Relaxed structures from a DFT study of Ga on Ru's site at the coherent twin boundary on (111) in Ru (Fm-3m)

They can include metastable forms and reference structures, such as a clean host or a free molecule. Learned potentials proposed many of the starting structures, and made any amorphous part.

A guest at one site (GaRu191), relaxed in r2SCAN:
192
Lattice="8.0305 -4.6364 0 0 9.2729 0 0 0 34.8831" pbc="T T T"
Ru 4.015 -2.318 0.041
Ru 6.67 -2.281 0.041
Ga 0 0 0.041
Ru 2.72 0 0.041
Ru 5.354 0 0.041
Ru 4.015 2.318 0.041
Ru 6.67 2.281 0.041
Ru 1.36 2.356 0.041
Ru 0 4.636 0.041
Ru 2.677 4.636 0.041
Ru 5.31 4.636 0.041
Ru 1.36 6.917 0.041
Ru 5.365 -3.097 2.223
Ru 4.009 -0.776 2.236
Ru 6.698 -0.777 2.236
Ru 2.666 1.539 2.223
Ru 5.354 1.553 2.236
Ru 1.332 3.86 2.236
Ru 4.022 3.86 2.236
Ru 0 6.195 2.223
Ru 2.676 6.189 2.236
Ru 1.362 -0.786 2.267
Ru 0 1.573 2.267
Ru 6.668 3.85 2.267
Ru 6.698 -3.867 4.402
Ru 2.671 -1.542 4.379
Ru 5.349 -1.54 4.406
Ru 1.333 0.77 4.402
Ru 4.022 0.774 4.406
Ru 6.69 0.766 4.406
Ru 0 3.084 4.379
Ru 2.681 3.096 4.406
Ru 5.36 3.094 4.379
Ru 1.34 5.403 4.406
Ru 4.009 5.411 4.406
Ru 0 7.734 4.402
Ru 4.022 -2.322 6.631
Ru 6.689 -2.318 6.629
Ru 0 0 6.629
Ru 2.678 0.003 6.629
Ru 5.354 0 6.616
Ru 1.342 2.318 6.629
Ru 4.008 2.314 6.631
Ru 6.694 2.315 6.629
Ru 0 4.644 6.631
Ru 2.677 4.636 6.616
Ru 5.352 4.639 6.629
Ru 1.337 6.952 6.629
Ru 5.354 -3.091 8.763
Ru 1.338 -0.773 8.765
Ru 4.016 -0.773 8.764
Ru 6.692 -0.772 8.764
Ru 0 1.545 8.765
Ru 2.677 1.546 8.763
Ru 5.353 1.545 8.764
Ru 1.339 3.864 8.764
Ru 4.015 3.864 8.764
Ru 6.692 3.864 8.765
Ru 0 6.182 8.763
Ru 2.677 6.181 8.764
Ru 4.014 -2.317 10.901
Ru 6.693 -2.317 10.901
Ru 0 0 10.902
Ru 2.677 -0.001 10.901
Ru 5.354 0 10.898
Ru 1.338 2.319 10.901
Ru 4.017 2.319 10.901
Ru 6.691 2.318 10.901
Ru 0 4.635 10.901
Ru 2.677 4.636 10.898
Ru 5.353 4.636 10.901
Ru 1.339 6.955 10.901
Ru 6.692 -3.863 13.127
Ru 2.676 -1.545 13.126
Ru 5.353 -1.546 13.127
Ru 1.339 0.773 13.127
Ru 4.015 0.774 13.127
Ru 6.693 0.772 13.127
Ru 0 3.091 13.126
Ru 2.678 3.09 13.127
Ru 5.354 3.091 13.126
Ru 1.338 5.409 13.127
Ru 4.015 5.41 13.127
Ru 0 7.727 13.127
Ru 5.354 -3.091 15.291
Ru 1.338 -0.773 15.292
Ru 4.016 -0.773 15.292
Ru 6.692 -0.773 15.292
Ru 0 1.545 15.292
Ru 2.677 1.546 15.291
Ru 5.354 1.545 15.292
Ru 1.339 3.864 15.292
Ru 4.015 3.864 15.292
Ru 6.692 3.864 15.292
Ru 0 6.182 15.291
Ru 2.677 6.182 15.292
Ru 4.015 -2.318 17.482
Ru 6.692 -2.318 17.482
Ru 0 0 17.482
Ru 2.677 0 17.482
Ru 5.354 0 17.482
Ru 1.338 2.318 17.482
Ru 4.015 2.318 17.482
Ru 6.692 2.318 17.482
Ru 0 4.636 17.482
Ru 2.677 4.636 17.482
Ru 5.354 4.636 17.482
Ru 1.338 6.955 17.482
Ru 6.692 -3.864 19.673
Ru 2.677 -1.546 19.674
Ru 5.354 -1.545 19.673
Ru 1.338 0.773 19.673
Ru 4.016 0.773 19.673
Ru 6.692 0.773 19.673
Ru 0 3.091 19.674
Ru 2.677 3.091 19.673
Ru 5.354 3.091 19.674
Ru 1.339 5.409 19.673
Ru 4.015 5.409 19.673
Ru 0 7.728 19.673
Ru 5.354 -3.091 21.839
Ru 1.339 -0.773 21.838
Ru 4.015 -0.774 21.838
Ru 6.693 -0.772 21.838
Ru 0 1.546 21.838
Ru 2.676 1.545 21.839
Ru 5.353 1.546 21.838
Ru 1.338 3.864 21.838
Ru 4.015 3.863 21.838
Ru 6.692 3.863 21.838
Ru 0 6.182 21.839
Ru 2.678 6.182 21.838
Ru 4.017 -2.319 24.064
Ru 6.691 -2.318 24.064
Ru 0 0 24.063
Ru 2.677 0.001 24.064
Ru 5.354 0 24.067
Ru 1.339 2.318 24.064
Ru 4.014 2.317 24.064
Ru 6.693 2.317 24.064
Ru 0 4.638 24.064
Ru 2.677 4.636 24.067
Ru 5.353 4.637 24.064
Ru 1.338 6.954 24.064
Ru 6.692 -3.864 26.199
Ru 2.677 -1.546 26.202
Ru 5.353 -1.545 26.201
Ru 1.338 0.773 26.199
Ru 4.016 0.773 26.201
Ru 6.692 0.772 26.201
Ru 0 3.091 26.202
Ru 2.677 3.091 26.201
Ru 5.354 3.091 26.202
Ru 1.339 5.409 26.201
Ru 4.015 5.409 26.201
Ru 0 7.727 26.199
Ru 4.008 -2.314 28.333
Ru 6.694 -2.315 28.336
Ru 0 0 28.335
Ru 2.678 -0.003 28.336
Ru 5.354 0 28.349
Ru 1.337 2.321 28.336
Ru 4.022 2.322 28.333
Ru 6.689 2.318 28.336
Ru 0 4.629 28.333
Ru 2.677 4.636 28.349
Ru 5.352 4.634 28.336
Ru 1.342 6.955 28.336
Ru 5.36 -3.094 30.585
Ru 1.333 -0.77 30.563
Ru 4.022 -0.774 30.558
Ru 6.69 -0.766 30.558
Ru 0 1.539 30.563
Ru 2.671 1.542 30.585
Ru 5.349 1.54 30.558
Ru 1.34 3.87 30.558
Ru 4.009 3.862 30.558
Ru 6.698 3.867 30.563
Ru 0 6.189 30.585
Ru 2.681 6.177 30.558
Ru 6.668 -3.85 32.698
Ru 5.354 -1.553 32.728
Ru 2.666 -1.539 32.742
Ru 1.362 0.786 32.698
Ru 4.009 0.776 32.728
Ru 6.698 0.777 32.728
Ru 0 3.078 32.742
Ru 2.676 3.083 32.728
Ru 5.365 3.097 32.742
Ru 1.332 5.413 32.728
Ru 4.022 5.412 32.728
Ru 0 7.7 32.698
